Relaxed structures from a DFT study of the reaction Cl* + H* → HCl(g) (recombinative desorption) at neighbouring atoms of two dimers in one row (Si-Cl and Ge-H) on otherwise clean Si(001)-2×1

They can include metastable forms and reference structures, such as a clean host or a free molecule. Learned potentials proposed many of the starting structures, and made any amorphous part.

A slab (ClGeH33Si111), relaxed in r2SCAN+rVV10 with the first 64 atoms held:
146
Lattice="15.3748 0 0 0 15.3748 0 0 0 22.5" pbc="T T F"
H 1.922 0.789 6
H 5.766 0.789 6
H 9.609 0.789 6
H 13.453 0.789 6
H 1.922 3.055 6
H 5.766 3.055 6
H 9.609 3.055 6
H 13.453 3.055 6
H 1.922 4.633 6
H 5.766 4.633 6
H 9.609 4.633 6
H 13.453 4.633 6
H 1.922 6.899 6
H 5.766 6.899 6
H 9.609 6.899 6
H 13.453 6.899 6
H 1.922 8.476 6
H 5.766 8.476 6
H 9.609 8.476 6
H 13.453 8.476 6
H 1.922 10.742 6
H 5.766 10.742 6
H 9.609 10.742 6
H 13.453 10.742 6
H 1.922 12.32 6
H 5.766 12.32 6
H 9.609 12.32 6
H 13.453 12.32 6
H 1.922 14.586 6
H 5.766 14.586 6
H 9.609 14.586 6
H 13.453 14.586 6
Si 1.922 1.922 6.968
Si 5.766 1.922 6.968
Si 9.609 1.922 6.968
Si 13.453 1.922 6.968
Si 1.922 5.766 6.968
Si 5.766 5.766 6.968
Si 9.609 5.766 6.968
Si 13.453 5.766 6.968
Si 1.922 9.609 6.968
Si 5.766 9.609 6.968
Si 9.609 9.609 6.968
Si 13.453 9.609 6.968
Si 1.922 13.453 6.968
Si 5.766 13.453 6.968
Si 9.609 13.453 6.968
Si 13.453 13.453 6.968
Si 0 1.922 8.327
Si 3.844 1.922 8.327
Si 7.687 1.922 8.327
Si 11.531 1.922 8.327
Si 0 5.766 8.327
Si 3.844 5.766 8.327
Si 7.687 5.766 8.327
Si 11.531 5.766 8.327
Si 0 9.609 8.327
Si 3.844 9.609 8.327
Si 7.687 9.609 8.327
Si 11.531 9.609 8.327
Si 0 13.453 8.327
Si 3.844 13.453 8.327
Si 7.687 13.453 8.327
Si 11.531 13.453 8.327
Si 3.864 0 9.688
Si 7.629 -0.001 9.687
Si 11.544 0.002 9.688
Si 15.312 0.001 9.681
Si 3.898 3.84 9.673
Si 7.664 3.845 9.681
Si 11.588 3.845 9.683
Si 15.358 3.842 9.68
Si 3.86 7.687 9.681
Si 7.63 7.69 9.682
Si 11.554 7.689 9.681
Si 15.315 7.688 9.678
Si 3.908 11.534 9.677
Si 7.681 11.524 9.701
Si 11.586 11.526 9.694
Si 15.363 11.533 9.682
Si 1.891 -0.001 10.939
Si 1.949 3.842 10.938
Si 9.629 3.836 10.944
Si 1.893 7.689 10.938
Si 9.589 7.704 10.939
Si 1.956 11.536 10.939
Si 9.646 11.513 10.989
Si 9.581 15.358 10.956
Si 13.426 0.003 11.137
Si 5.779 3.83 11.123
Si 13.483 3.838 11.132
Si 5.738 7.694 11.133
Si 13.432 7.694 11.134
Si 5.786 11.544 11.136
Si 13.487 11.544 11.134
Si 5.741 15.368 11.147
Si 9.618 5.78 12.244
Si 1.918 1.921 12.265
Si 9.605 1.92 12.277
Si 1.919 5.765 12.262
Si 1.925 9.612 12.262
Si 9.604 9.567 12.334
Si 9.59 13.448 12.294
Si 1.924 13.455 12.272
Si 5.759 1.922 12.549
Si 13.452 1.923 12.549
Si 5.724 5.754 12.51
Si 13.474 5.763 12.525
Si 5.744 9.621 12.533
Si 13.478 9.622 12.533
Si 13.449 13.463 12.548
Si 5.782 13.454 12.567
Si 7.755 5.774 13.728
Si 0.104 1.815 13.803
Si 7.78 1.8 13.814
Si 3.731 2.029 13.801
Si 11.423 2.029 13.802
Si 3.726 5.655 13.802
Si 11.446 5.669 13.758
Si 0.11 5.873 13.799
Si 0.117 9.509 13.796
Si 7.753 9.645 13.785
Si 3.733 9.725 13.802
Si 11.491 9.78 13.83
Si 3.744 13.348 13.803
Si 11.427 13.363 13.803
Si 7.814 13.512 13.811
Si 0.102 13.565 13.802
Si 10.525 0.002 14.531
Si 0.99 3.842 14.536
Si 8.705 3.805 14.529
Si 2.854 7.692 14.531
Si 10.747 7.733 14.544
Si 0.992 11.54 14.537
Si 2.851 15.373 14.537
Si 8.393 7.696 14.911
Ge 8.438 11.556 15.062
Si 10.924 3.866 15.24
Si 8.305 15.355 15.233
Si 0.627 0.002 15.262
Si 3.214 3.841 15.265
Si 0.629 7.691 15.255
Si 3.214 11.537 15.263
Si 10.921 11.568 15.275
H 7.784 11.527 16.452
Cl 7.878 7.623 16.919

A slab (ClGeH33Si111), relaxed in r2SCAN+rVV10 with the first 64 atoms held:
146
Lattice="15.3748 0 0 0 15.3748 0 0 0 22.5" pbc="T T F"
H 1.922 0.789 6
H 5.766 0.789 6
H 9.609 0.789 6
H 13.453 0.789 6
H 1.922 3.055 6
H 5.766 3.055 6
H 9.609 3.055 6
H 13.453 3.055 6
H 1.922 4.633 6
H 5.766 4.633 6
H 9.609 4.633 6
H 13.453 4.633 6
H 1.922 6.899 6
H 5.766 6.899 6
H 9.609 6.899 6
H 13.453 6.899 6
H 1.922 8.476 6
H 5.766 8.476 6
H 9.609 8.476 6
H 13.453 8.476 6
H 1.922 10.742 6
H 5.766 10.742 6
H 9.609 10.742 6
H 13.453 10.742 6
H 1.922 12.32 6
H 5.766 12.32 6
H 9.609 12.32 6
H 13.453 12.32 6
H 1.922 14.586 6
H 5.766 14.586 6
H 9.609 14.586 6
H 13.453 14.586 6
Si 1.922 1.922 6.968
Si 5.766 1.922 6.968
Si 9.609 1.922 6.968
Si 13.453 1.922 6.968
Si 1.922 5.766 6.968
Si 5.766 5.766 6.968
Si 9.609 5.766 6.968
Si 13.453 5.766 6.968
Si 1.922 9.609 6.968
Si 5.766 9.609 6.968
Si 9.609 9.609 6.968
Si 13.453 9.609 6.968
Si 1.922 13.453 6.968
Si 5.766 13.453 6.968
Si 9.609 13.453 6.968
Si 13.453 13.453 6.968
Si 0 1.922 8.327
Si 3.844 1.922 8.327
Si 7.687 1.922 8.327
Si 11.531 1.922 8.327
Si 0 5.766 8.327
Si 3.844 5.766 8.327
Si 7.687 5.766 8.327
Si 11.531 5.766 8.327
Si 0 9.609 8.327
Si 3.844 9.609 8.327
Si 7.687 9.609 8.327
Si 11.531 9.609 8.327
Si 0 13.453 8.327
Si 3.844 13.453 8.327
Si 7.687 13.453 8.327
Si 11.531 13.453 8.327
Si 3.903 0.003 9.68
Si 7.67 0.002 9.686
Si 11.584 0 9.689
Si 15.352 0.001 9.688
Si 3.862 3.843 9.683
Si 7.622 3.846 9.681
Si 11.545 3.843 9.681
Si 15.321 3.841 9.671
Si 3.901 7.686 9.677
Si 7.66 7.688 9.681
Si 11.578 7.691 9.688
Si 15.355 7.69 9.683
Si 3.868 11.533 9.683
Si 7.653 11.519 9.703
Si 11.559 11.525 9.69
Si 15.324 11.534 9.675
Si 1.95 0 10.939
Si 1.893 3.842 10.937
Si 9.578 3.829 10.94
Si 1.949 7.689 10.939
Si 1.899 11.536 10.938
Si 9.618 7.687 10.951
Si 9.615 11.492 10.987
Si 9.63 15.355 10.958
Si 5.788 0.011 11.135
Si 5.735 3.845 11.141
Si 13.436 3.833 11.115
Si 5.781 7.687 11.135
Si 13.473 7.704 11.135
Si 5.745 11.54 11.136
Si 13.447 11.552 11.13
Si 13.473 15.372 11.148
Si 1.917 1.922 12.265
Si 9.595 1.913 12.282
Si 1.924 5.765 12.261
Si 9.557 5.761 12.251
Si 1.926 9.613 12.262
Si 9.646 13.431 12.275
Si 1.921 13.455 12.27
Si 9.603 9.551 12.351
Si 13.454 1.93 12.543
Si 5.756 5.764 12.546
Si 13.501 5.759 12.498
Si 5.743 9.617 12.532
Si 13.484 9.634 12.533
Si 5.76 13.467 12.538
Si 5.765 1.928 12.556
Si 13.434 13.458 12.564
Si 11.472 5.786 13.713
Si 3.731 1.819 13.801
Si 11.427 1.845 13.8
Si 0.102 2.032 13.801
Si 7.785 2.06 13.825
Si 0.116 5.655 13.8
Si 7.783 5.69 13.789
Si 3.733 5.873 13.801
Si 3.732 9.508 13.799
Si 7.745 9.645 13.792
Si 0.12 9.733 13.8
Si 11.506 9.8 13.839
Si 0.099 13.348 13.797
Si 7.799 13.431 13.758
Si 11.404 13.469 13.813
Si 3.739 13.57 13.803
Si 0.981 0 14.536
Si 8.712 0.051 14.536
Si 2.84 3.846 14.533
Si 10.476 3.846 14.535
Si 0.986 7.694 14.528
Si 2.855 11.542 14.536
Si 10.693 7.78 14.579
Si 8.328 7.68 14.912
Ge 8.495 11.541 15.073
Si 10.961 11.613 15.221
Si 10.927 15.369 15.183
Si 3.207 0.007 15.262
Si 0.618 3.843 15.268
Si 8.269 3.887 15.272
Si 3.208 7.691 15.254
Si 0.632 11.542 15.264
H 7.809 11.568 16.447
Cl 7.834 7.656 16.925

A slab (ClGeH33Si111), relaxed in r2SCAN+rVV10 with the first 64 atoms held:
146
Lattice="15.3748 0 0 0 15.3748 0 0 0 22.5" pbc="T T F"
H 1.922 0.789 6
H 5.766 0.789 6
H 9.609 0.789 6
H 13.453 0.789 6
H 1.922 3.055 6
H 5.766 3.055 6
H 9.609 3.055 6
H 13.453 3.055 6
H 1.922 4.633 6
H 5.766 4.633 6
H 9.609 4.633 6
H 13.453 4.633 6
H 1.922 6.899 6
H 5.766 6.899 6
H 9.609 6.899 6
H 13.453 6.899 6
H 1.922 8.476 6
H 5.766 8.476 6
H 9.609 8.476 6
H 13.453 8.476 6
H 1.922 10.742 6
H 5.766 10.742 6
H 9.609 10.742 6
H 13.453 10.742 6
H 1.922 12.32 6
H 5.766 12.32 6
H 9.609 12.32 6
H 13.453 12.32 6
H 1.922 14.586 6
H 5.766 14.586 6
H 9.609 14.586 6
H 13.453 14.586 6
Si 1.922 1.922 6.968
Si 5.766 1.922 6.968
Si 9.609 1.922 6.968
Si 13.453 1.922 6.968
Si 1.922 5.766 6.968
Si 5.766 5.766 6.968
Si 9.609 5.766 6.968
Si 13.453 5.766 6.968
Si 1.922 9.609 6.968
Si 5.766 9.609 6.968
Si 9.609 9.609 6.968
Si 13.453 9.609 6.968
Si 1.922 13.453 6.968
Si 5.766 13.453 6.968
Si 9.609 13.453 6.968
Si 13.453 13.453 6.968
Si 0 1.922 8.327
Si 3.844 1.922 8.327
Si 7.687 1.922 8.327
Si 11.531 1.922 8.327
Si 0 5.766 8.327
Si 3.844 5.766 8.327
Si 7.687 5.766 8.327
Si 11.531 5.766 8.327
Si 0 9.609 8.327
Si 3.844 9.609 8.327
Si 7.687 9.609 8.327
Si 11.531 9.609 8.327
Si 0 13.453 8.327
Si 3.844 13.453 8.327
Si 7.687 13.453 8.327
Si 11.531 13.453 8.327
Si 3.899 0.004 9.674
Si 7.665 -0.001 9.682
Si 11.588 -0.001 9.684
Si 15.358 0.002 9.68
Si 3.862 3.844 9.688
Si 7.625 3.844 9.685
Si 11.542 3.841 9.688
Si 15.31 3.844 9.682
Si 3.908 7.685 9.677
Si 7.681 7.693 9.698
Si 11.592 7.69 9.689
Si 15.364 7.686 9.684
Si 3.862 11.531 9.683
Si 7.632 11.529 9.684
Si 11.553 11.53 9.682
Si 15.315 11.53 9.679
Si 1.949 0.003 10.938
Si 9.631 0 10.946
Si 1.889 3.846 10.94
Si 1.958 7.684 10.94
Si 1.894 11.529 10.939
Si 9.59 11.51 10.943
Si 9.577 3.853 10.951
Si 9.651 7.694 10.976
Si 5.781 0.016 11.126
Si 13.482 0.008 11.132
Si 13.423 3.845 11.139
Si 5.739 3.853 11.147
Si 5.788 7.675 11.135
Si 13.488 7.677 11.135
Si 5.741 11.525 11.137
Si 13.431 11.526 11.136
Si 1.917 1.923 12.266
Si 9.603 1.919 12.276
Si 1.924 5.765 12.273
Si 9.595 5.763 12.287
Si 1.926 9.608 12.265
Si 9.609 9.628 12.315
Si 9.611 13.434 12.25
Si 1.917 13.454 12.26
Si 13.449 1.924 12.549
Si 5.748 9.596 12.537
Si 13.473 9.598 12.536
Si 5.729 13.468 12.515
Si 13.471 13.458 12.527
Si 5.761 1.927 12.55
Si 5.782 5.768 12.567
Si 13.446 5.761 12.552
Si 7.758 13.459 13.736
Si 3.731 1.82 13.799
Si 11.42 1.829 13.801
Si 0.101 2.031 13.804
Si 7.779 2.066 13.819
Si 0.102 5.656 13.802
Si 7.82 5.719 13.808
Si 3.745 5.875 13.806
Si 11.423 5.872 13.809
Si 3.736 9.495 13.806
Si 7.771 9.549 13.773
Si 11.478 9.453 13.827
Si 0.114 9.711 13.797
Si 0.109 13.347 13.799
Si 3.725 13.567 13.8
Si 11.444 13.566 13.764
Si 0.989 0.004 14.535
Si 8.7 0.061 14.531
Si 2.851 3.851 14.537
Si 10.522 3.859 14.533
Si 0.993 7.68 14.537
Si 2.856 11.529 14.53
Si 10.763 11.504 14.569
Si 8.465 7.657 14.99
Ge 8.374 11.517 14.993
Si 8.304 3.882 15.248
Si 10.921 15.371 15.245
Si 3.213 0.006 15.262
Si 0.626 3.845 15.261
Si 3.214 7.684 15.267
Si 10.89 7.665 15.277
Si 0.631 11.529 15.254
H 8.003 11.57 16.475
Cl 7.542 7.704 16.863

A slab (ClGeH33Si111), relaxed in r2SCAN+rVV10 with the first 64 atoms held:
146
Lattice="15.3748 0 0 0 15.3748 0 0 0 22.5" pbc="T T F"
H 1.922 0.789 6
H 5.766 0.789 6
H 9.609 0.789 6
H 13.453 0.789 6
H 1.922 3.055 6
H 5.766 3.055 6
H 9.609 3.055 6
H 13.453 3.055 6
H 1.922 4.633 6
H 5.766 4.633 6
H 9.609 4.633 6
H 13.453 4.633 6
H 1.922 6.899 6
H 5.766 6.899 6
H 9.609 6.899 6
H 13.453 6.899 6
H 1.922 8.476 6
H 5.766 8.476 6
H 9.609 8.476 6
H 13.453 8.476 6
H 1.922 10.742 6
H 5.766 10.742 6
H 9.609 10.742 6
H 13.453 10.742 6
H 1.922 12.32 6
H 5.766 12.32 6
H 9.609 12.32 6
H 13.453 12.32 6
H 1.922 14.586 6
H 5.766 14.586 6
H 9.609 14.586 6
H 13.453 14.586 6
Si 1.922 1.922 6.968
Si 5.766 1.922 6.968
Si 9.609 1.922 6.968
Si 13.453 1.922 6.968
Si 1.922 5.766 6.968
Si 5.766 5.766 6.968
Si 9.609 5.766 6.968
Si 13.453 5.766 6.968
Si 1.922 9.609 6.968
Si 5.766 9.609 6.968
Si 9.609 9.609 6.968
Si 13.453 9.609 6.968
Si 1.922 13.453 6.968
Si 5.766 13.453 6.968
Si 9.609 13.453 6.968
Si 13.453 13.453 6.968
Si 0 1.922 8.327
Si 3.844 1.922 8.327
Si 7.687 1.922 8.327
Si 11.531 1.922 8.327
Si 0 5.766 8.327
Si 3.844 5.766 8.327
Si 7.687 5.766 8.327
Si 11.531 5.766 8.327
Si 0 9.609 8.327
Si 3.844 9.609 8.327
Si 7.687 9.609 8.327
Si 11.531 9.609 8.327
Si 0 13.453 8.327
Si 3.844 13.453 8.327
Si 7.687 13.453 8.327
Si 11.531 13.453 8.327
Si 3.901 0.003 9.677
Si 7.667 0.002 9.682
Si 11.585 0 9.688
Si 15.353 0.001 9.687
Si 3.862 3.843 9.683
Si 7.623 3.846 9.681
Si 11.546 3.843 9.683
Si 15.319 3.842 9.674
Si 3.903 7.686 9.676
Si 7.667 7.689 9.686
Si 11.58 7.691 9.69
Si 15.357 7.688 9.683
Si 3.865 11.533 9.682
Si 7.648 11.522 9.699
Si 11.556 11.526 9.689
Si 15.32 11.533 9.676
Si 1.949 0 10.939
Si 1.893 3.843 10.938
Si 9.579 3.838 10.941
Si 1.951 7.687 10.939
Si 1.897 11.534 10.938
Si 9.627 7.691 10.963
Si 9.609 11.497 10.979
Si 9.628 15.364 10.951
Si 5.785 0.012 11.129
Si 13.475 0.001 11.145
Si 5.735 3.846 11.14
Si 13.434 3.833 11.122
Si 5.782 7.684 11.133
Si 13.477 7.695 11.136
Si 5.743 11.535 11.135
Si 13.442 11.545 11.132
Si 1.92 1.922 12.266
Si 9.597 1.917 12.276
Si 1.925 5.765 12.265
Si 9.566 5.763 12.263
Si 1.927 9.61 12.262
Si 9.6 9.575 12.345
Si 9.633 13.437 12.262
Si 1.92 13.454 12.268
Si 13.453 1.928 12.549
Si 5.761 5.764 12.548
Si 13.493 5.756 12.513
Si 5.741 9.611 12.532
Si 13.489 9.623 12.533
Si 5.75 13.468 12.528
Si 5.764 1.926 12.55
Si 13.444 13.458 12.555
Si 11.463 5.782 13.734
Si 7.785 13.44 13.748
Si 3.735 1.819 13.8
Si 11.421 1.837 13.801
Si 0.106 2.031 13.802
Si 7.783 2.059 13.818
Si 0.117 5.653 13.804
Si 7.787 5.69 13.792
Si 3.737 5.875 13.802
Si 3.731 9.505 13.801
Si 7.745 9.619 13.789
Si 0.123 9.726 13.801
Si 11.499 9.704 13.824
Si 0.102 13.347 13.799
Si 11.409 13.507 13.789
Si 3.736 13.569 13.802
Si 0.99 0 14.534
Si 8.707 0.053 14.535
Si 2.85 3.847 14.537
Si 10.48 3.836 14.544
Si 0.991 7.689 14.532
Si 2.855 11.539 14.535
Si 10.731 7.726 14.751
Si 8.342 7.667 14.93
Ge 8.451 11.537 15.049
Si 10.903 11.59 15.051
Si 10.923 15.369 15.204
Si 3.213 0.006 15.261
Si 0.627 3.841 15.268
Si 8.265 3.88 15.272
Si 3.212 7.689 15.258
Si 0.632 11.539 15.263
H 7.836 11.577 16.453
Cl 7.725 7.663 16.912

A slab (ClGeH33Si111), relaxed in r2SCAN+rVV10 with the first 64 atoms held:
146
Lattice="15.3748 0 0 0 15.3748 0 0 0 22.5" pbc="T T F"
H 1.922 0.789 6
H 5.766 0.789 6
H 9.609 0.789 6
H 13.453 0.789 6
H 1.922 3.055 6
H 5.766 3.055 6
H 9.609 3.055 6
H 13.453 3.055 6
H 1.922 4.633 6
H 5.766 4.633 6
H 9.609 4.633 6
H 13.453 4.633 6
H 1.922 6.899 6
H 5.766 6.899 6
H 9.609 6.899 6
H 13.453 6.899 6
H 1.922 8.476 6
H 5.766 8.476 6
H 9.609 8.476 6
H 13.453 8.476 6
H 1.922 10.742 6
H 5.766 10.742 6
H 9.609 10.742 6
H 13.453 10.742 6
H 1.922 12.32 6
H 5.766 12.32 6
H 9.609 12.32 6
H 13.453 12.32 6
H 1.922 14.586 6
H 5.766 14.586 6
H 9.609 14.586 6
H 13.453 14.586 6
Si 1.922 1.922 6.968
Si 5.766 1.922 6.968
Si 9.609 1.922 6.968
Si 13.453 1.922 6.968
Si 1.922 5.766 6.968
Si 5.766 5.766 6.968
Si 9.609 5.766 6.968
Si 13.453 5.766 6.968
Si 1.922 9.609 6.968
Si 5.766 9.609 6.968
Si 9.609 9.609 6.968
Si 13.453 9.609 6.968
Si 1.922 13.453 6.968
Si 5.766 13.453 6.968
Si 9.609 13.453 6.968
Si 13.453 13.453 6.968
Si 0 1.922 8.327
Si 3.844 1.922 8.327
Si 7.687 1.922 8.327
Si 11.531 1.922 8.327
Si 0 5.766 8.327
Si 3.844 5.766 8.327
Si 7.687 5.766 8.327
Si 11.531 5.766 8.327
Si 0 9.609 8.327
Si 3.844 9.609 8.327
Si 7.687 9.609 8.327
Si 11.531 9.609 8.327
Si 0 13.453 8.327
Si 3.844 13.453 8.327
Si 7.687 13.453 8.327
Si 11.531 13.453 8.327
Si 3.902 0.003 9.677
Si 7.671 0.001 9.686
Si 11.586 -0.001 9.688
Si 15.354 0.001 9.686
Si 3.862 3.843 9.685
Si 7.627 3.845 9.685
Si 11.544 3.843 9.686
Si 15.316 3.842 9.677
Si 3.903 7.685 9.677
Si 7.667 7.688 9.685
Si 11.583 7.689 9.686
Si 15.358 7.687 9.684
Si 3.864 11.532 9.683
Si 7.639 11.528 9.689
Si 11.554 11.53 9.684
Si 15.317 11.533 9.678
Si 1.95 0.001 10.939
Si 1.893 3.843 10.939
Si 1.952 7.686 10.94
Si 1.895 11.532 10.939
Si 9.58 3.845 10.952
Si 9.629 7.693 10.953
Si 9.598 11.516 10.957
Si 9.632 15.368 10.957
Si 5.787 0.012 11.13
Si 13.477 0 11.144
Si 5.738 3.846 11.143
Si 13.43 3.835 11.129
Si 5.784 7.68 11.133
Si 13.478 7.687 11.134
Si 5.743 11.532 11.136
Si 13.435 11.539 11.134
Si 1.92 1.922 12.267
Si 9.604 1.921 12.283
Si 1.925 5.764 12.267
Si 9.575 5.773 12.27
Si 1.925 9.61 12.265
Si 9.609 9.6 12.294
Si 9.635 13.438 12.27
Si 1.92 13.454 12.266
Si 13.476 5.756 12.527
Si 5.749 9.605 12.533
Si 13.476 9.612 12.532
Si 5.747 13.466 12.528
Si 5.764 1.924 12.554
Si 13.453 1.924 12.552
Si 5.767 5.763 12.554
Si 13.451 13.456 12.552
Si 3.734 1.817 13.803
Si 11.427 1.819 13.813
Si 0.106 2.029 13.804
Si 7.785 2.052 13.824
Si 0.112 5.653 13.803
Si 7.798 5.692 13.799
Si 11.444 5.791 13.755
Si 3.739 5.874 13.804
Si 3.736 9.5 13.802
Si 7.776 9.596 13.763
Si 11.456 9.613 13.78
Si 0.114 9.72 13.799
Si 0.106 13.346 13.8
Si 7.782 13.445 13.751
Si 11.422 13.525 13.799
Si 3.733 13.568 13.802
Si 0.989 -0.001 14.537
Si 8.716 0.051 14.54
Si 2.851 3.847 14.539
Si 10.49 3.819 14.545
Si 0.991 7.687 14.532
Si 2.856 11.533 14.533
Si 10.769 7.69 14.934
Si 10.86 11.554 14.936
Si 8.367 7.661 14.95
Ge 8.425 11.524 15.036
Si 10.931 15.364 15.237
Si 3.213 0.004 15.264
Si 0.627 3.841 15.267
Si 8.277 3.873 15.264
Si 3.212 7.687 15.261
Si 0.633 11.533 15.26
H 7.86 11.553 16.459
Cl 7.622 7.701 16.89

A slab (GeH32Si111), relaxed in r2SCAN+rVV10 with the first 64 atoms held:
144
Lattice="15.3748 0 0 0 15.3748 0 0 0 22.5" pbc="T T F"
H 1.922 0.789 6
H 5.766 0.789 6
H 9.609 0.789 6
H 13.453 0.789 6
H 1.922 3.055 6
H 5.766 3.055 6
H 9.609 3.055 6
H 13.453 3.055 6
H 1.922 4.633 6
H 5.766 4.633 6
H 9.609 4.633 6
H 13.453 4.633 6
H 1.922 6.899 6
H 5.766 6.899 6
H 9.609 6.899 6
H 13.453 6.899 6
H 1.922 8.476 6
H 5.766 8.476 6
H 9.609 8.476 6
H 13.453 8.476 6
H 1.922 10.742 6
H 5.766 10.742 6
H 9.609 10.742 6
H 13.453 10.742 6
H 1.922 12.32 6
H 5.766 12.32 6
H 9.609 12.32 6
H 13.453 12.32 6
H 1.922 14.586 6
H 5.766 14.586 6
H 9.609 14.586 6
H 13.453 14.586 6
Si 1.922 1.922 6.968
Si 5.766 1.922 6.968
Si 9.609 1.922 6.968
Si 13.453 1.922 6.968
Si 1.922 5.766 6.968
Si 5.766 5.766 6.968
Si 9.609 5.766 6.968
Si 13.453 5.766 6.968
Si 1.922 9.609 6.968
Si 5.766 9.609 6.968
Si 9.609 9.609 6.968
Si 13.453 9.609 6.968
Si 1.922 13.453 6.968
Si 5.766 13.453 6.968
Si 9.609 13.453 6.968
Si 13.453 13.453 6.968
Si 0 1.922 8.327
Si 3.844 1.922 8.327
Si 7.687 1.922 8.327
Si 11.531 1.922 8.327
Si 0 5.766 8.327
Si 3.844 5.766 8.327
Si 7.687 5.766 8.327
Si 11.531 5.766 8.327
Si 0 9.609 8.327
Si 3.844 9.609 8.327
Si 7.687 9.609 8.327
Si 11.531 9.609 8.327
Si 0 13.453 8.327
Si 3.844 13.453 8.327
Si 7.687 13.453 8.327
Si 11.531 13.453 8.327
Si 3.901 -0.001 9.679
Si 11.572 -0.001 9.693
Si 15.352 0 9.687
Si 3.868 3.843 9.685
Si 7.645 3.844 9.693
Si 11.551 3.845 9.683
Si 15.319 3.844 9.678
Si 3.902 7.688 9.678
Si 7.668 7.689 9.686
Si 11.573 7.687 9.692
Si 15.353 7.687 9.686
Si 3.869 11.531 9.685
Si 7.631 11.531 9.682
Si 11.556 11.53 9.672
Si 15.325 11.531 9.672
Si 7.666 15.373 9.687
Si 1.948 0 10.94
Si 1.896 3.843 10.938
Si 1.95 7.688 10.939
Si 1.898 11.532 10.937
Si 9.598 11.531 10.927
Si 9.603 3.843 10.964
Si 9.62 7.69 10.971
Si 9.619 15.371 10.971
Si 13.469 0.002 11.14
Si 5.747 3.842 11.141
Si 13.434 3.845 11.13
Si 5.783 7.695 11.134
Si 13.47 7.685 11.139
Si 5.743 11.532 11.143
Si 13.439 11.531 11.114
Si 5.782 15.366 11.136
Si 1.92 1.922 12.266
Si 9.601 1.922 12.292
Si 1.921 5.765 12.264
Si 9.61 5.765 12.293
Si 1.923 9.611 12.265
Si 9.57 9.63 12.27
Si 9.563 13.431 12.272
Si 1.923 13.452 12.265
Si 5.743 1.914 12.54
Si 13.466 1.927 12.544
Si 5.745 5.772 12.537
Si 13.469 5.762 12.545
Si 13.475 9.621 12.527
Si 13.472 13.44 12.528
Si 5.769 9.612 12.551
Si 5.767 13.451 12.555
Si 3.729 1.81 13.805
Si 7.766 1.92 13.782
Si 11.437 1.916 13.783
Si 0.109 2.033 13.802
Si 0.112 5.654 13.803
Si 7.768 5.768 13.778
Si 11.444 5.773 13.789
Si 3.73 5.876 13.802
Si 3.739 9.505 13.798
Si 11.443 9.605 13.759
Si 0.111 9.721 13.801
Si 7.788 9.717 13.806
Si 0.11 13.339 13.801
Si 7.787 13.348 13.812
Si 11.439 13.457 13.759
Si 3.737 13.56 13.801
Si 0.985 -0.001 14.532
Si 2.853 3.844 14.536
Si 0.988 7.688 14.533
Si 2.851 11.532 14.535
Si 10.452 11.53 14.585
Si 8.427 7.728 14.836
Si 8.429 15.336 14.845
Si 8.431 3.846 14.913
Si 10.762 3.843 14.9
Si 10.746 7.701 14.905
Si 10.743 15.363 14.902
Si 0.63 3.843 15.266
Si 3.21 7.693 15.257
Si 0.627 11.53 15.267
Si 3.204 15.371 15.262
Ge 8.172 11.529 15.419
